Relaxed point defects in SiLi2MgTe2Se2 (P1)

Each is one defect in a periodic cell, named by the atoms that it adds and removes. Nearby atoms may have rearranged, and its site needn't be the most stable one. Unless it was free, the lattice is the bulk crystal's, which may come from another functional.

One interstitial Si atom (Li12Mg6Se12Si7Te12, charge +4), loosely relaxed in r2SCAN+rVV10:
49
Lattice="9.1919 3.1577 5.6578 9.2635 2.9814 -5.6761 0.0056 12.2628 0.1786" pbc="T T T"
Si 9.531 8.774 -5.221
Te 10.745 4.426 -4.37
Se 7.844 7.683 -4.295
Se 7.869 13.932 -4.201
Te 10.745 10.455 -3.959
Li 6.279 2.735 -2.825
Mg 9.276 6.104 -2.785
Li 6.273 8.927 -2.754
Li 12.241 15.042 -2.77
Li 12.544 8.807 -2.686
Mg 9.273 12.485 -2.683
Te 13.807 4.663 -1.621
Te 7.505 4.601 -1.362
Te 13.688 10.846 -1.392
Se 11.044 7.361 -1.315
Te 7.584 10.812 -1.333
Se 4.853 7.612 -1.225
Se 4.774 13.694 -1.168
Se 10.918 13.695 -1.182
Li 9.773 3.424 -0.318
Li 3.258 3.119 -0.083
Li 15.584 9.175 -0.084
Si 6.151 12.344 -0.058
Si 18.377 6.13 -0.033
Si 6.092 6.15 0.019
Li 9.527 9.149 -0.026
Li 3.155 8.935 0.108
Si 12.22 12.284 0.058
Si 12.137 6.272 0.289
Li 15.545 15.363 0.454
Se 4.692 4.815 1.221
Se 10.912 10.864 1.276
Se 10.984 4.741 1.412
Te 7.761 7.437 1.383
Te 13.858 7.539 1.486
Te 13.759 13.603 1.512
Te 7.663 13.709 1.514
Se 5.003 11.089 1.59
Mg 6.205 3.501 2.731
Mg 12.464 9.574 2.833
Li 9.31 5.878 2.933
Mg 6.353 9.186 2.911
Li 9.472 11.986 2.948
Mg 12.394 15.405 3.063
Si 6.246 12.352 3.179
Te 10.545 7.989 4.176
Se 7.838 4.535 4.353
Se 7.558 10.968 4.361
Te 10.619 13.891 4.491

Se in place of one Li atom (Li11Mg6Se13Si6Te12, charge +1), loosely relaxed in r2SCAN+rVV10:
48
Lattice="9.1919 3.1577 5.6578 9.2635 2.9814 -5.6761 0.0056 12.2628 0.1786" pbc="T T T"
Si 9.135 9.233 -5.468
Te 10.563 4.4 -4.294
Se 7.864 7.781 -4.278
Te 10.804 10.472 -4.11
Se 7.895 13.881 -4.141
Li 12.597 8.903 -2.799
Li 6.34 2.81 -2.72
Mg 9.333 6.488 -2.657
Li 6.25 8.982 -2.75
Mg 9.374 12.358 -2.667
Li 12.494 15.061 -2.676
Te 13.726 4.741 -1.46
Te 7.65 4.757 -1.387
Te 7.632 10.763 -1.259
Te 13.757 10.853 -1.292
Se 4.851 7.599 -1.231
Se 11.079 7.649 -1.244
Se 10.975 13.688 -1.18
Se 4.943 13.552 -1.121
Se 2.549 2.688 -0.458
Si 18.248 6.069 -0.113
Si 12.27 6.153 0.012
Si 6.153 6.214 0.05
Li 3.353 9.196 0.142
Li 9.553 9.234 0.135
Li 15.574 9.171 0.083
Si 12.276 12.307 0.121
Si 6.191 12.182 0.21
Li 9.467 15.299 0.178
Li 15.556 15.398 0.153
Se 4.818 4.83 1.202
Se 10.922 4.785 1.241
Se 10.989 10.935 1.438
Te 13.812 7.455 1.514
Te 7.708 7.553 1.479
Se 4.819 10.879 1.479
Te 13.768 13.722 1.546
Te 7.689 13.613 1.605
Mg 6.175 3.3 2.692
Li 9.291 5.812 2.827
Mg 12.495 9.437 2.901
Mg 6.285 9.405 2.976
Li 9.395 12.079 3
Mg 12.359 15.636 3.001
Te 10.36 7.987 4.187
Se 7.759 4.544 4.334
Te 10.633 14.017 4.436
Se 7.861 10.771 4.51

Se in place of one Li atom (Li11Mg6Se13Si6Te12, charge +3), relaxed in r2SCAN+rVV10:
48
Lattice="9.1919 3.1577 5.6578 9.2635 2.9814 -5.6761 0.0056 12.2628 0.1786" pbc="T T T"
Se 7.857 7.673 -4.371
Te 10.793 4.5 -4.342
Se 7.944 13.859 -4.169
Te 10.773 10.352 -4.095
Li 6.285 2.787 -2.879
Mg 9.178 6.316 -2.678
Li 6.303 8.852 -2.744
Mg 9.377 12.289 -2.743
Li 12.462 8.854 -2.632
Se 12.309 15.154 -2.639
Te 13.642 10.989 -1.462
Te 7.489 4.654 -1.352
Te 13.686 4.722 -1.332
Te 7.565 10.818 -1.27
Se 4.804 7.521 -1.223
Se 10.875 7.54 -1.246
Se 4.847 13.754 -1.153
Se 10.729 13.699 -0.961
Li 3.563 3.264 -0.051
Li 15.539 9.3 -0.141
Li 9.277 3.198 0.138
Si 6.089 6.173 0.089
Si 12.046 6.161 0.091
Li 9.444 9.233 0.134
Si 18.43 12.199 0.083
Si 6.18 12.392 0.071
Li 3.278 9.03 0.181
Si 12.299 12.302 0.16
Li 15.778 15.16 0.212
Te 13.821 7.442 1.268
Se 4.857 10.94 1.29
Se 10.878 4.734 1.378
Se 4.813 4.835 1.448
Se 11 10.894 1.382
Te 7.642 7.537 1.495
Te 7.708 13.584 1.65
Te 13.837 13.666 1.551
Mg 6.358 3.327 2.75
Li 9.285 5.941 2.887
Mg 12.443 9.346 2.881
Mg 6.31 9.485 2.938
Li 9.447 11.992 2.998
Mg 12.439 15.558 3.02
Te 10.655 7.758 4.329
Se 7.919 4.512 4.447
Te 10.716 13.918 4.443
Se 7.963 10.666 4.471
Si 9.159 15.274 5.789

Se in place of one Li atom (Li11Mg6Se13Si6Te12, charge -1), loosely relaxed in r2SCAN+rVV10:
48
Lattice="9.1919 3.1577 5.6578 9.2635 2.9814 -5.6761 0.0056 12.2628 0.1786" pbc="T T T"
Se 7.877 7.821 -4.456
Te 10.762 10.437 -4.214
Se 7.803 13.677 -4.178
Te 10.228 3.846 -3.878
Mg 9.641 6.632 -2.998
Li 12.499 8.774 -2.871
Li 6.372 8.938 -2.771
Li 6.44 2.834 -2.682
Mg 9.412 12.302 -2.679
Li 12.546 15.07 -2.692
Te 7.707 5.022 -1.515
Te 13.712 4.754 -1.377
Te 13.725 10.846 -1.393
Se 4.856 7.698 -1.21
Te 7.705 10.722 -1.201
Se 4.895 13.649 -1.163
Se 11.028 13.673 -1.182
Se 11.027 7.719 -1.086
Li 9.468 3.211 -0.138
Si 6.138 6.249 0.033
Li 15.616 9.177 -0.01
Si 12.281 6.223 0.085
Si 6.159 12.259 0.065
Si 12.297 12.278 0.103
Si 18.208 18.168 0.059
Li 3.3 9.221 0.153
Li 15.437 15.342 0.169
Li 9.509 9.171 0.384
Se 2.241 2.893 1.063
Se 4.782 4.771 1.085
Se 10.954 4.818 1.324
Se 4.829 10.936 1.395
Se 11.042 10.942 1.433
Te 7.693 13.698 1.449
Te 13.894 7.514 1.525
Te 7.656 7.478 1.609
Te 13.798 13.659 1.567
Mg 6.106 3.255 2.637
Mg 6.258 9.464 2.927
Mg 12.531 9.485 2.937
Li 9.307 12.065 2.874
Li 9.371 5.855 3.006
Mg 12.416 15.6 3.008
Te 10.415 8.135 3.991
Se 7.761 4.425 4.314
Te 10.614 13.944 4.347
Se 7.724 10.914 4.453
Si 9.05 9.435 5.598

Se in place of one Li atom (Li11Mg6Se13Si6Te12, charge -3), loosely relaxed in r2SCAN+rVV10:
48
Lattice="9.1919 3.1577 5.6578 9.2635 2.9814 -5.6761 0.0056 12.2628 0.1786" pbc="T T T"
Se 7.834 7.883 -4.393
Te 10.713 10.5 -4.183
Se 7.668 13.75 -4.23
Te 10.631 3.758 -3.245
Mg 9.546 6.452 -3.013
Li 12.448 8.779 -2.932
Li 6.37 9.079 -2.751
Mg 9.3 12.49 -2.81
Li 6.35 2.736 -2.697
Li 12.835 14.873 -2.342
Te 7.595 4.974 -1.553
Te 13.838 4.824 -1.413
Te 13.789 10.728 -1.356
Se 11.007 7.625 -1.18
Se 4.85 7.797 -1.241
Te 7.757 10.802 -1.207
Se 11.065 13.462 -1.162
Se 4.837 13.594 -1.096
Li 9.593 3.269 -0.371
Si 12.285 6.167 0.044
Si 6.095 6.286 -0.025
Li 15.642 9.138 0.021
Li 15.569 15.379 0.038
Si 18.232 6.296 0.106
Li 3.254 9.312 0.139
Si 12.361 12.16 0.149
Si 6.185 12.264 0.112
Li 9.564 9.194 0.248
Se 1.809 2.757 0.803
Se 4.629 4.835 0.904
Se 10.978 4.756 1.305
Te 7.685 13.772 1.444
Te 7.714 7.486 1.491
Te 13.827 7.494 1.546
Se 4.904 10.884 1.453
Se 11.076 10.869 1.499
Te 13.851 13.715 1.466
Mg 6.032 3.425 2.502
Mg 6.311 9.346 2.922
Li 9.395 12.202 2.884
Li 9.317 5.8 3.02
Mg 12.536 9.442 3.039
Mg 12.377 15.483 3.066
Se 7.519 4.582 4.149
Te 10.448 8.056 4.102
Se 7.803 10.853 4.36
Te 10.601 13.983 4.468
Si 9.06 9.424 5.641

Se in place of one Li atom (Li11Mg6Se13Si6Te12, charge +2, atomic moments summing to 0.6 μB), relaxed in r2SCAN+rVV10:
48
Lattice="9.1919 3.1577 5.6578 9.2635 2.9814 -5.6761 0.0056 12.2628 0.1786" pbc="T T T"
Te 10.735 4.592 -4.419
Se 7.84 7.709 -4.354
Se 7.944 13.888 -4.195
Te 10.799 10.368 -4.148
Li 6.308 2.799 -2.858
Mg 9.37 12.279 -2.799
Mg 9.213 6.324 -2.716
Li 6.289 8.866 -2.737
Li 12.466 8.862 -2.665
Se 11.975 15.4 -2.35
Te 13.674 10.941 -1.445
Te 7.545 4.667 -1.336
Te 13.742 4.746 -1.333
Se 10.933 7.518 -1.254
Te 7.599 10.79 -1.319
Se 4.819 7.533 -1.204
Se 4.896 13.691 -1.175
Se 10.655 13.553 -0.904
Li 3.587 3.207 -0.1
Li 15.568 9.273 -0.121
Si 6.113 6.175 0.088
Si 12.156 6.185 0.102
Li 9.463 9.206 0.095
Si 18.416 12.208 0.078
Si 6.163 12.273 0.091
Li 9.326 3.166 0.163
Li 3.355 9.123 0.206
Si 12.285 12.234 0.162
Li 15.751 15.177 0.195
Se 4.828 10.948 1.347
Se 4.807 4.823 1.405
Se 10.946 4.751 1.364
Te 13.843 7.517 1.362
Se 10.995 10.842 1.419
Te 7.656 7.539 1.506
Te 13.814 13.642 1.532
Te 7.683 13.557 1.627
Mg 6.329 3.287 2.706
Li 9.304 5.918 2.851
Mg 12.435 9.346 2.946
Mg 6.274 9.51 2.894
Li 9.431 12.012 2.987
Mg 12.449 15.54 3.022
Te 10.626 7.741 4.34
Se 7.881 4.51 4.372
Te 10.702 13.93 4.439
Se 7.946 10.665 4.459
Si 9.151 15.324 5.763

Se in place of one Li atom (Li11Mg6Se13Si6Te12, charge -2, atomic moments summing to 0.6 μB), relaxed in r2SCAN+rVV10:
48
Lattice="9.1919 3.1577 5.6578 9.2635 2.9814 -5.6761 0.0056 12.2628 0.1786" pbc="T T T"
Se 7.887 7.933 -4.381
Se 7.52 13.571 -4.334
Te 10.723 10.635 -4.132
Te 10.238 3.482 -3.686
Mg 9.666 6.341 -3.308
Li 12.472 8.894 -2.879
Li 6.361 2.774 -2.724
Li 6.448 9.041 -2.669
Mg 9.364 12.655 -2.738
Li 12.623 14.887 -2.661
Te 13.606 4.796 -1.558
Te 7.669 4.952 -1.57
Se 10.941 7.576 -1.293
Te 13.803 10.829 -1.34
Se 4.938 7.727 -1.164
Te 7.82 10.859 -1.229
Se 11.106 13.648 -1.071
Se 4.871 13.662 -1.07
Li 9.479 3.205 -0.162
Si 12.211 6.2 0.012
Si 18.296 12.561 0.017
Li 15.239 15.299 -0.02
Si 6.201 6.228 0.065
Li 15.658 9.208 0.08
Li 3.286 9.271 0.106
Si 6.2 12.272 0.086
Li 9.557 9.134 0.238
Si 12.374 12.256 0.185
Si 18.122 18.111 0.187
Se 1.785 2.832 0.317
Se 4.778 4.822 1.12
Se 10.92 4.84 1.343
Se 4.915 10.87 1.393
Se 11.091 10.876 1.439
Te 13.827 7.486 1.481
Te 7.699 13.715 1.513
Te 7.812 7.398 1.623
Te 13.828 13.69 1.662
Mg 6.165 3.359 2.679
Mg 6.363 9.369 2.892
Li 9.353 12.036 2.883
Mg 12.641 9.525 2.96
Mg 12.387 15.639 3.072
Li 9.744 5.769 3.648
Te 10.385 8.389 3.985
Se 7.747 4.443 4.436
Se 7.677 10.939 4.439
Te 10.56 13.975 4.352

Se in place of one Mg atom (Li12Mg5Se13Si6Te12, charge +2), relaxed in r2SCAN+rVV10:
48
Lattice="9.1919 3.1577 5.6578 9.2635 2.9814 -5.6761 0.0056 12.2628 0.1786" pbc="T T T"
Se 7.666 7.72 -4.532
Te 10.643 4.412 -4.255
Se 7.838 13.876 -4.198
Te 10.706 10.334 -4.082
Li 6.24 2.754 -2.859
Se 9.203 6.281 -2.874
Li 12.505 8.769 -2.81
Li 6.294 8.96 -2.754
Mg 9.352 12.371 -2.751
Li 12.497 15.073 -2.59
Te 13.672 10.86 -1.457
Te 7.65 4.703 -1.377
Te 13.77 4.734 -1.431
Te 7.549 10.867 -1.316
Se 10.974 13.666 -1.251
Se 4.817 7.632 -1.239
Se 11.059 7.518 -1.138
Se 4.807 13.73 -1.096
Li 15.438 9.125 -0.169
Li 3.314 3.195 -0.072
Si 18.252 6.137 -0.031
Si 6.117 6.312 0.047
Li 9.469 9.295 0.044
Si 12.335 6.098 0.098
Si 6.133 12.329 0.14
Si 12.242 12.277 0.054
Li 15.58 15.328 0.126
Li 9.704 15.283 0.191
Li 3.348 9.143 0.35
Se 4.906 4.782 1.205
Se 11.005 4.748 1.358
Se 10.929 10.955 1.372
Te 7.712 7.57 1.469
Te 13.817 7.589 1.463
Se 4.828 11.012 1.469
Te 13.793 13.633 1.48
Te 7.732 13.734 1.494
Mg 6.273 3.281 2.789
Li 9.357 5.908 2.835
Mg 6.263 9.47 2.922
Mg 12.368 9.487 2.893
Li 9.396 12.157 3.004
Mg 12.463 15.517 3.019
Se 7.841 4.591 4.331
Te 10.588 7.865 4.254
Se 7.861 10.741 4.483
Te 10.699 14.065 4.618
Si 9.124 9.287 5.692

Se in place of one Mg atom (Li12Mg5Se13Si6Te12, charge -2), loosely relaxed in r2SCAN+rVV10:
48
Lattice="9.1919 3.1577 5.6578 9.2635 2.9814 -5.6761 0.0056 12.2628 0.1786" pbc="T T T"
Se 7.753 7.754 -4.529
Se 7.722 13.74 -4.279
Te 10.371 4.192 -4.173
Te 10.613 10.522 -4.204
Li 12.261 8.788 -3.037
Se 10.694 6.768 -2.773
Li 6.327 8.776 -2.79
Li 12.352 15.132 -2.758
Mg 9.298 12.442 -2.743
Li 6.456 2.735 -2.529
Te 7.662 4.967 -1.53
Te 13.653 10.861 -1.476
Te 13.738 4.687 -1.399
Te 7.492 10.851 -1.354
Se 4.784 7.591 -1.173
Se 10.949 13.694 -1.187
Se 4.681 13.719 -1.039
Se 11.446 7.904 -0.798
Li 9.493 3.339 -0.24
Li 15.609 9.182 -0.117
Si 6.14 6.118 -0.009
Si 18.245 12.287 -0.004
Li 9.358 9.202 0.054
Si 6.03 12.295 0.105
Si 12.247 12.263 0.05
Li 15.547 15.208 0.066
Si 18.282 18.242 0.086
Si 12.505 6.167 0.229
Li 3.248 9.184 0.166
Li 2.881 3.221 0.615
Se 4.83 4.811 1.329
Se 11.021 4.816 1.34
Se 4.761 10.936 1.44
Se 10.98 10.859 1.354
Te 7.656 13.699 1.404
Te 7.651 7.524 1.474
Te 13.776 13.6 1.536
Te 14.062 7.487 1.661
Mg 6.201 3.224 2.749
Li 9.319 12.078 2.776
Li 9.358 5.96 2.895
Mg 6.236 9.42 2.895
Mg 12.451 9.398 2.923
Mg 12.376 15.511 3.029
Se 7.831 4.457 4.246
Te 10.613 7.892 4.327
Se 7.85 10.783 4.306
Te 10.587 13.87 4.324

Se in place of one Mg atom (Li12Mg5Se13Si6Te12, charge +1, atomic moments summing to 0.6 μB), relaxed in r2SCAN+rVV10:
48
Lattice="9.1919 3.1577 5.6578 9.2635 2.9814 -5.6761 0.0056 12.2628 0.1786" pbc="T T T"
Te 10.676 4.414 -4.261
Se 7.905 13.898 -4.177
Te 10.715 10.382 -4.086
Se 8.849 6.038 -3.182
Li 6.244 2.742 -2.83
Li 12.41 8.77 -2.714
Li 6.315 8.942 -2.701
Mg 9.379 12.391 -2.71
Li 12.507 15.107 -2.576
Te 13.658 10.878 -1.482
Te 13.787 4.725 -1.358
Te 7.573 4.574 -1.256
Te 7.572 10.872 -1.286
Se 10.999 7.434 -1.19
Se 4.833 7.583 -1.212
Se 10.986 13.706 -1.203
Se 4.784 13.714 -1.091
Li 15.493 9.14 -0.192
Li 3.317 3.223 -0.032
Si 18.356 6.105 -0.05
Li 9.547 9.193 0.007
Si 6.107 6.235 0.094
Si 12.322 6.183 0.089
Si 6.124 12.332 0.143
Si 12.268 12.289 0.059
Li 9.721 15.369 0.23
Li 15.629 15.352 0.161
Li 3.358 9.147 0.311
Se 16.784 11.035 1.012
Se 4.839 4.806 1.332
Se 10.954 10.939 1.348
Se 11.049 4.798 1.404
Te 7.695 7.561 1.473
Te 13.884 7.6 1.471
Se 4.818 11.011 1.471
Te 13.828 13.626 1.503
Te 7.706 13.765 1.479
Mg 6.253 3.272 2.838
Li 9.365 5.937 2.845
Mg 6.271 9.473 2.92
Mg 12.404 9.473 2.87
Li 9.394 12.165 2.903
Mg 12.458 15.502 3.02
Se 7.898 4.554 4.328
Te 10.588 7.909 4.258
Se 7.877 10.819 4.41
Te 10.704 13.97 4.521
Si 9.121 9.375 5.662

Se in place of one Mg atom (Li12Mg5Se13Si6Te12, charge -1, atomic moments summing to 0.6 μB), loosely relaxed in r2SCAN+rVV10:
48
Lattice="9.1919 3.1577 5.6578 9.2635 2.9814 -5.6761 0.0056 12.2628 0.1786" pbc="T T T"
Te 10.875 4.175 -4.605
Se 7.881 7.724 -4.479
Te 10.675 10.415 -4.159
Se 7.885 13.84 -4.166
Li 6.353 8.738 -2.777
Li 12.231 8.725 -2.743
Mg 9.357 12.33 -2.685
Li 12.459 15.122 -2.655
Li 6.509 2.782 -2.568
Se 10.331 5.78 -2.459
Te 7.488 5.16 -1.577
Te 13.607 10.811 -1.425
Te 13.742 4.779 -1.33
Te 7.545 10.768 -1.284
Se 4.797 13.607 -1.218
Se 10.949 13.722 -1.213
Se 4.674 7.733 -1.117
Se 11.027 7.699 -0.772
Li 9.881 3.83 -0.649
Li 3.244 3.172 -0.249
Li 15.637 9.239 -0.065
Si 12.227 12.302 0.046
Si 18.264 12.313 -0.007
Si 5.948 6.246 0.074
Si 6.098 12.28 0.116
Li 15.592 15.348 0.157
Si 12.395 6.234 0.28
Li 3.194 9.248 0.316
Li 9.281 9.228 0.343
Se 4.662 4.751 1.267
Te 7.667 13.822 1.29
Se 11.036 4.789 1.432
Se 10.94 10.964 1.377
Se 4.812 10.968 1.481
Te 13.835 13.579 1.486
Te 7.527 7.438 1.624
Te 14.006 7.563 1.65
Mg 6.176 3.248 2.713
Li 9.184 12.137 2.747
Li 9.336 5.873 2.935
Mg 12.437 9.528 2.894
Mg 6.191 9.434 3
Mg 12.391 15.387 2.988
Te 10.523 7.99 4.141
Se 7.807 4.444 4.304
Te 10.573 13.808 4.336
Se 7.801 10.831 4.384
Si 9.077 15.269 5.733

Se in place of one Si atom (Li12Mg6Se13Si5Te12, charge +2), loosely relaxed in r2SCAN+rVV10:
48
Lattice="9.1919 3.1577 5.6578 9.2635 2.9814 -5.6761 0.0056 12.2628 0.1786" pbc="T T T"
Se 7.991 7.713 -4.283
Te 10.861 10.535 -4.285
Se 7.873 13.764 -4.215
Te 11.396 4.537 -3.662
Li 6.399 2.778 -2.789
Li 6.272 8.793 -2.794
Mg 9.508 12.375 -2.755
Mg 9.472 6.366 -2.685
Li 12.56 9.099 -2.735
Li 12.614 14.541 -2.553
Te 13.341 4.871 -1.701
Te 7.438 10.949 -1.595
Te 7.604 4.754 -1.429
Se 4.799 7.483 -1.321
Se 10.924 7.89 -1.259
Se 4.836 1.604 -1.248
Te 13.747 11 -1.152
Se 10.869 13.678 -1.051
Li 3.342 9.203 -0.112
Si 6.094 6.165 0
Si 12.063 6.388 -0.038
Li 9.199 9.306 -0.02
Li 3.342 3.21 0.117
Si 0.01 6.098 0.086
Li 15.615 9.234 0.094
Si 6.062 12.299 0.056
Si 12.028 12.197 0.221
Li 9.336 15.343 0.179
Li 15.865 14.68 0.842
Se 10.786 4.928 1.14
Se 4.783 4.874 1.336
Se 4.821 10.818 1.27
Te 13.828 7.415 1.39
Se 10.773 10.733 1.411
Te 7.598 7.555 1.454
Te 7.666 13.511 1.549
Te 13.31 13.531 1.957
Mg 6.203 3.208 2.587
Li 9.249 5.957 2.838
Mg 12.367 9.301 2.856
Mg 6.256 9.463 2.927
Mg 12.451 16.093 2.854
Li 9.367 11.996 3.06
Te 10.869 14.118 4.009
Se 7.677 4.534 4.242
Te 10.611 7.746 4.323
Se 7.854 10.678 4.558
Se 9.098 3.169 5.571

Se in place of one Si atom (Li12Mg6Se13Si5Te12, charge +1, atomic moments summing to 0.6 μB), loosely relaxed in r2SCAN+rVV10:
48
Lattice="9.1919 3.1577 5.6578 9.2635 2.9814 -5.6761 0.0056 12.2628 0.1786" pbc="T T T"
Se 7.967 7.723 -4.345
Te 10.807 10.513 -4.254
Se 7.79 13.678 -4.051
Te 11.202 4.435 -3.784
Li 6.265 2.746 -2.776
Li 6.366 8.92 -2.808
Mg 9.409 6.335 -2.739
Li 12.42 8.964 -2.746
Mg 9.426 12.301 -2.654
Li 12.608 14.642 -2.436
Te 13.343 4.927 -1.777
Te 7.547 4.733 -1.45
Se 4.855 7.587 -1.338
Te 7.546 10.825 -1.27
Te 13.674 10.903 -1.296
Se 10.809 7.805 -1.182
Se 4.798 13.733 -1.073
Se 10.874 13.647 -1.028
Se 18.26 6.172 -0.052
Si 6.071 6.184 -0.026
Si 12.066 6.311 -0.04
Li 3.346 9.196 0.005
Li 15.576 9.29 -0.003
Li 3.308 3.08 0.092
Si 6.067 12.278 0.149
Si 12.197 12.262 0.201
Li 9.326 15.347 0.169
Li 9.346 9.31 0.27
Li 15.823 15.003 0.294
Se 10.882 4.807 1.186
Se 4.698 4.881 1.235
Te 13.83 7.432 1.329
Se 4.785 10.849 1.392
Te 7.588 7.473 1.502
Se 10.951 10.883 1.513
Te 7.595 13.616 1.621
Te 13.736 13.669 1.6
Mg 6.187 3.401 2.636
Li 9.392 5.962 2.789
Mg 12.469 9.333 2.876
Mg 6.231 9.395 2.918
Mg 12.438 15.748 2.91
Li 9.365 12.102 3.002
Se 7.714 4.762 4.167
Te 10.681 7.771 4.294
Te 10.713 14.076 4.287
Se 7.928 10.621 4.4
Si 9.214 9.245 5.701

Te in place of one Li atom (Li11Mg6Se12Si6Te13, charge +1), loosely relaxed in r2SCAN+rVV10:
48
Lattice="9.1919 3.1577 5.6578 9.2635 2.9814 -5.6761 0.0056 12.2628 0.1786" pbc="T T T"
Te 10.623 4.341 -4.253
Se 7.866 7.799 -4.305
Te 10.792 10.483 -4.132
Se 7.884 13.861 -4.108
Li 12.563 8.922 -2.791
Li 6.26 9 -2.763
Li 6.345 2.828 -2.74
Mg 9.349 6.48 -2.719
Mg 9.368 12.331 -2.648
Li 12.55 15.057 -2.634
Te 13.739 4.783 -1.453
Te 7.609 4.801 -1.44
Se 11.054 7.65 -1.254
Te 13.754 10.823 -1.269
Se 5.022 13.394 -1.265
Se 4.861 7.645 -1.208
Te 7.69 10.696 -1.205
Se 10.992 13.685 -1.216
Te 2.707 2.673 -0.594
Si 12.222 6.143 0.004
Si 6.161 6.244 0.059
Si 12.275 12.313 0.107
Li 9.409 15.29 0.052
Si 18.275 18.302 0.119
Li 15.554 9.143 0.154
Li 3.352 9.21 0.165
Li 9.582 9.183 0.207
Si 6.229 12.132 0.217
Si 18.288 12.444 0.155
Li 15.507 15.432 0.192
Se 10.843 4.742 1.15
Se 4.856 4.878 1.264
Se 10.979 10.968 1.431
Te 7.74 7.513 1.52
Se 4.845 10.869 1.5
Te 13.744 13.728 1.545
Te 13.717 7.418 1.586
Te 7.681 13.647 1.562
Mg 6.219 3.337 2.73
Li 9.38 5.784 2.909
Mg 12.49 9.522 2.912
Mg 12.255 15.608 2.947
Mg 6.3 9.375 3.004
Li 9.341 12.083 2.986
Te 10.325 8.134 4.115
Se 7.796 4.545 4.404
Se 7.775 10.847 4.536
Te 10.619 13.976 4.451

Te in place of one Li atom (Li11Mg6Se12Si6Te13, charge +3), relaxed in r2SCAN+rVV10:
48
Lattice="9.1919 3.1577 5.6578 9.2635 2.9814 -5.6761 0.0056 12.2628 0.1786" pbc="T T T"
Si 9.236 9.017 -5.565
Te 10.801 4.486 -4.355
Se 7.865 7.641 -4.359
Se 7.951 13.869 -4.163
Te 10.786 10.342 -4.115
Li 6.315 2.863 -2.897
Li 6.318 8.869 -2.778
Mg 9.371 12.266 -2.764
Mg 9.202 6.289 -2.661
Li 12.472 8.856 -2.616
Te 12.388 14.991 -2.563
Te 13.566 11.081 -1.516
Te 7.546 4.634 -1.277
Te 13.788 4.809 -1.265
Te 7.61 10.786 -1.284
Se 4.859 7.521 -1.229
Se 10.888 7.543 -1.228
Se 4.907 13.763 -1.19
Se 10.577 13.651 -0.853
Li 15.52 9.376 -0.222
Li 3.566 3.223 -0.057
Si 6.219 12.374 0.024
Si 6.105 6.165 0.107
Si 12.098 6.208 0.123
Li 3.263 8.981 0.114
Li 9.447 9.192 0.178
Si 12.222 12.29 0.198
Li 15.77 15.195 0.208
Li 9.271 3.198 0.299
Se 4.889 10.87 1.161
Te 13.85 7.544 1.273
Se 4.794 4.832 1.435
Se 10.944 4.764 1.404
Se 10.991 10.847 1.438
Te 13.81 13.665 1.53
Te 7.645 7.505 1.551
Te 7.657 13.53 1.712
Mg 6.366 3.357 2.735
Li 9.323 5.92 2.906
Mg 12.46 9.344 2.935
Mg 6.323 9.505 2.904
Li 9.445 11.962 3.034
Mg 12.473 15.557 3.038
Te 10.664 7.743 4.344
Se 7.925 4.523 4.444
Te 10.71 13.927 4.417
Se 7.947 10.649 4.499
Si 9.155 15.274 5.779

Te in place of one Li atom (Li11Mg6Se12Si6Te13, charge -1), relaxed in r2SCAN+rVV10:
48
Lattice="9.1919 3.1577 5.6578 9.2635 2.9814 -5.6761 0.0056 12.2628 0.1786" pbc="T T T"
Te 10.818 10.515 -4.318
Se 7.9 13.861 -4.349
Te 10.641 4.295 -4.087
Se 7.872 7.823 -4.126
Te 13.057 13.825 -3.179
Mg 9.818 12.751 -3.006
Li 6.376 2.747 -2.863
Mg 9.361 6.313 -2.705
Li 12.386 8.986 -2.704
Li 6.384 9.05 -2.447
Te 7.945 11.189 -1.637
Te 13.469 4.731 -1.483
Te 7.568 4.697 -1.351
Se 4.8 7.469 -1.242
Se 10.884 7.666 -1.145
Se 4.841 13.804 -1.125
Te 13.722 10.572 -0.935
Se 11.06 13.676 -0.927
Si 6.38 12.452 -0.137
Si 18.31 6.29 -0.033
Li 3.234 9.31 0.006
Li 15.456 15.302 -0.013
Si 6.055 6.107 0.089
Si 12.212 6.227 0.058
Li 9.353 9.381 0.109
Si 18.349 12.241 0.123
Li 3.257 2.963 0.25
Si 12.269 12.189 0.327
Li 9.49 15.416 0.253
Li 15.664 9.121 0.406
Se 5.522 10.476 0.554
Se 4.726 4.787 1.399
Se 10.913 4.849 1.362
Te 7.573 7.519 1.506
Te 13.746 7.459 1.602
Se 10.879 10.906 1.618
Te 7.658 13.707 1.619
Te 13.855 13.633 1.657
Mg 6.119 3.265 2.917
Li 9.236 5.935 2.878
Mg 12.299 9.309 3.03
Mg 12.458 15.642 2.966
Mg 5.992 9.236 3.121
Li 9.259 12.104 3.12
Se 7.699 4.664 4.396
Te 10.546 7.72 4.442
Te 10.567 14.174 4.351
Se 7.774 10.583 4.466

Te in place of one Li atom (Li11Mg6Se12Si6Te13, charge +2, atomic moments summing to 0.6 μB), loosely relaxed in r2SCAN+rVV10:
48
Lattice="9.1919 3.1577 5.6578 9.2635 2.9814 -5.6761 0.0056 12.2628 0.1786" pbc="T T T"
Te 10.799 4.524 -4.363
Se 7.845 7.771 -4.266
Te 10.769 10.465 -4.161
Se 8.038 13.963 -4.126
Li 6.435 2.792 -2.768
Li 12.514 8.89 -2.81
Mg 9.388 6.478 -2.721
Li 6.269 8.947 -2.702
Li 12.569 15.124 -2.663
Mg 9.414 12.343 -2.649
Te 7.651 4.754 -1.44
Te 13.75 4.79 -1.36
Se 5.085 13.422 -1.254
Se 4.81 7.581 -1.227
Se 11.036 7.649 -1.183
Te 7.681 10.714 -1.229
Te 13.742 10.747 -1.221
Se 11.045 13.703 -1.245
Te 2.851 2.887 -0.84
Si 6.117 6.159 -0.024
Si 12.172 6.111 0.055
Li 3.322 9.214 0.133
Si 12.276 12.31 0.093
Li 9.422 15.199 0.09
Li 9.528 9.194 0.215
Si 6.233 12.111 0.248
Si 18.22 12.43 0.183
Li 15.53 9.086 0.266
Li 15.577 15.48 0.27
Se 10.819 4.681 1.186
Se 4.818 4.767 1.232
Se 10.901 11.026 1.394
Te 7.577 7.465 1.526
Se 4.8 10.86 1.48
Te 13.809 13.66 1.535
Te 7.687 13.61 1.61
Te 13.605 7.335 1.757
Mg 6.25 3.291 2.791
Li 9.297 5.817 2.819
Mg 12.408 9.598 2.829
Mg 12.372 15.573 2.881
Mg 6.196 9.381 3.043
Li 9.348 12.074 3.088
Te 10.236 8.194 4.051
Se 7.799 4.608 4.416
Te 10.664 14.043 4.405
Se 7.722 10.826 4.552
Si 9.12 3.173 5.58
